Relaxed surfaces of TaNi2B2 (I4/mmm)

Miller indices refer to the conventional cell with roughly a = 3.3 Å, c = 8.8 Å. A slab's termination, or an adsorbate's site, needn't be the most stable one. Unless it was free, the lattice is the bulk crystal's, which may come from another functional.

A (112) slab (12 B, 12 Ni and 6 Ta atoms), relaxed in r2SCAN:
30
Lattice="4.6952 0 0 0 4.9444 0 0 0 26.0468" pbc="T T F"
B 0 1.857 7.597
Ni 1.161 3.483 7.839
Ni 3.534 3.483 7.839
Ta 2.348 1.113 8.024
B 0 0.263 8.14
B 2.348 2.991 9.473
Ni 1.169 4.672 9.905
Ni 3.526 4.672 9.905
Ta 0 2.246 9.996
B 2.348 1.459 10.338
B 0 4.098 11.579
Ni 1.173 0.851 11.985
Ni 3.522 0.851 11.985
Ta 2.348 3.322 11.995
B 0 2.558 12.421
B 2.348 0.268 13.626
Ni 1.174 1.976 14.062
Ni 3.521 1.976 14.062
Ta 0 4.449 14.052
B 2.348 3.673 14.467
B 0 1.368 15.709
Ta 2.348 0.581 16.05
Ni 1.179 3.099 16.142
Ni 3.517 3.099 16.142
B 0 4.78 16.574
B 2.348 2.564 17.907
Ta 0 1.714 18.023
Ni 1.186 4.288 18.208
Ni 3.509 4.288 18.208
B 2.348 0.97 18.449

A (110) slab (24 B, 24 Ni and 12 Ta atoms), relaxed in r2SCAN:
60
Lattice="4.6859 0 0 0 8.7082 0 0 0 28.9856" pbc="T T F"
Ni 1.171 2.177 7.466
Ni 3.514 2.177 7.467
B 0 0.855 8.489
B 2.343 3.499 8.489
B 2.343 5.133 8.748
B 0 7.929 8.748
Ta 2.343 0.06 8.827
Ta 0 4.294 8.827
Ni 1.171 6.531 9.611
Ni 3.514 6.531 9.611
Ni 1.171 2.177 9.802
Ni 3.514 2.177 9.802
Ta 0 0.004 11.033
B 2.343 0.862 11.003
B 0 3.492 11.003
Ta 2.343 4.35 11.033
B 0 5.243 10.952
B 2.343 7.82 10.952
Ni 1.171 6.531 12.099
Ni 3.514 6.531 12.099
Ni 1.171 2.177 12.153
Ni 3.514 2.177 12.153
B 0 0.871 13.325
B 2.343 3.483 13.325
Ta 0 4.365 13.32
B 2.343 5.244 13.312
B 0 7.818 13.312
Ta 2.343 8.698 13.32
Ni 1.171 2.177 14.507
Ni 3.514 2.177 14.507
Ni 1.171 6.531 14.479
Ni 3.514 6.531 14.479
Ta 0 0.011 15.665
B 2.343 0.89 15.674
B 0 3.464 15.674
Ta 2.343 4.344 15.665
B 0 5.225 15.66
B 2.343 7.837 15.66
Ni 1.171 6.531 16.833
Ni 3.514 6.531 16.833
Ni 1.171 2.177 16.886
Ni 3.514 2.177 16.887
B 0 0.888 18.034
B 2.343 3.466 18.034
Ta 0 4.358 17.953
B 2.343 5.216 17.982
B 0 7.846 17.982
Ta 2.343 8.704 17.953
Ni 1.171 6.531 19.184
Ni 3.514 6.531 19.184
Ni 1.171 2.177 19.374
Ni 3.514 2.177 19.374
B 2.343 0.779 20.238
B 0 3.575 20.238
Ta 2.342 4.414 20.159
Ta 0 8.648 20.159
B 0 5.209 20.497
B 2.343 7.853 20.497
Ni 1.171 6.531 21.519
Ni 3.514 6.531 21.52

A (103) slab (20 B, 20 Ni and 10 Ta atoms), relaxed in r2SCAN:
50
Lattice="6.6334 0 0 1.6683 6.6113 0 0 0 24.7294" pbc="T T F"
Ni 3.313 5.634 7.53
Ni 6.63 5.634 7.53
B 3.31 3.393 7.698
B 6.627 3.393 7.698
Ta 1.649 1.633 8.138
Ta 4.966 1.633 8.138
B 1.656 6.459 8.314
B 4.973 6.459 8.314
Ni 1.653 4.222 8.421
Ni 4.969 4.222 8.421
B 3.306 0.929 9.719
B 6.623 0.929 9.719
Ni 3.31 3.081 9.703
Ni 6.626 3.081 9.703
Ta 3.314 5.739 10.17
Ta 6.63 5.739 10.17
B 1.652 3.925 10.59
B 4.969 3.925 10.59
Ni 1.649 1.797 10.748
Ni 4.966 1.797 10.748
Ni 3.306 0.553 11.817
Ni 6.623 0.553 11.817
B 1.654 5.069 11.91
B 4.971 5.069 11.91
Ta 3.31 3.239 12.365
Ta 6.627 3.239 12.365
B 1.649 1.409 12.82
B 4.966 1.409 12.82
Ni 3.314 5.926 12.912
Ni 6.631 5.926 12.912
Ni 1.654 4.681 13.981
Ni 4.971 4.681 13.981
B 1.651 2.554 14.14
B 4.968 2.554 14.14
Ta 3.307 0.74 14.56
Ta 6.623 0.74 14.56
Ni 3.31 3.398 15.027
Ni 6.627 3.398 15.027
B 3.314 5.549 15.01
B 6.631 5.549 15.01
Ni 1.651 2.257 16.308
Ni 4.968 2.257 16.308
B 1.648 0.019 16.416
B 4.964 0.019 16.416
Ta 1.655 4.846 16.591
Ta 4.971 4.846 16.591
B 3.31 3.086 17.031
B 6.627 3.086 17.031
Ni 3.307 0.844 17.2
Ni 6.624 0.844 17.2

A (114) slab (32 B, 32 Ni and 16 Ta atoms), relaxed in r2SCAN:
80
Lattice="4.6859 0 0 0 12.8067 0 0 0 27.6704" pbc="T T F"
Ta 2.343 11.095 7.775
B 0 11.633 8.085
Ni 1.151 0.619 8.26
Ni 3.535 0.619 8.26
B 2.343 5.702 8.295
Ni 1.165 7.234 8.267
Ni 3.521 7.234 8.267
B 2.343 8.881 8.395
B 0 2.248 8.529
Ta 2.343 2.831 9.136
Ta 0 9.449 9.118
B 0 3.557 9.579
Ni 1.157 5.279 9.733
Ni 3.529 5.279 9.733
B 2.343 9.943 9.778
B 0 7.062 9.933
Ni 1.164 11.734 9.922
Ni 3.522 11.734 9.922
B 2.343 0.637 9.979
Ta 0 1.172 10.708
Ta 2.343 7.67 10.666
B 2.343 1.83 11.264
B 0 8.226 11.269
Ni 1.167 3.594 11.395
Ni 3.519 3.594 11.395
B 2.343 5.337 11.517
Ni 1.17 9.985 11.489
Ni 3.516 9.985 11.489
B 0 11.721 11.677
Ta 0 5.927 12.2
Ta 2.343 12.316 12.287
B 2.343 6.506 12.835
B 0 0.11 12.929
Ni 1.169 1.859 13.015
Ni 3.516 1.859 13.015
B 0 3.617 13.149
Ni 1.168 8.263 13.055
Ni 3.518 8.263 13.055
B 2.343 10.002 13.241
Ta 2.343 4.206 13.787
Ta 0 10.597 13.883
B 0 4.801 14.429
B 2.343 11.186 14.521
Ni 1.175 6.54 14.615
Ni 3.511 6.54 14.615
Ni 1.174 0.137 14.655
Ni 3.512 0.137 14.655
B 2.343 1.886 14.741
B 0 8.297 14.835
Ta 0 2.488 15.383
Ta 2.343 8.877 15.47
B 2.343 3.082 15.993
Ni 1.173 4.818 16.181
Ni 3.512 4.818 16.181
B 0 9.466 16.154
Ni 1.176 11.209 16.275
Ni 3.51 11.209 16.275
B 0 0.167 16.407
B 2.343 6.578 16.401
Ta 2.343 0.824 16.962
Ta 0 7.133 17.004
B 0 1.36 17.692
Ni 1.179 3.069 17.748
Ni 3.507 3.069 17.748
B 2.343 7.741 17.737
B 0 4.861 17.893
Ni 1.186 9.524 17.938
Ni 3.499 9.524 17.938
B 2.343 11.246 18.092
Ta 0 11.973 18.534
Ta 2.343 5.354 18.553
B 2.343 12.555 19.141
B 0 5.922 19.276
Ni 1.192 1.378 19.41
Ni 3.494 1.378 19.41
Ni 1.178 7.569 19.404
Ni 3.508 7.569 19.404
B 0 9.101 19.376
B 2.343 3.171 19.585
Ta 0 3.708 19.896
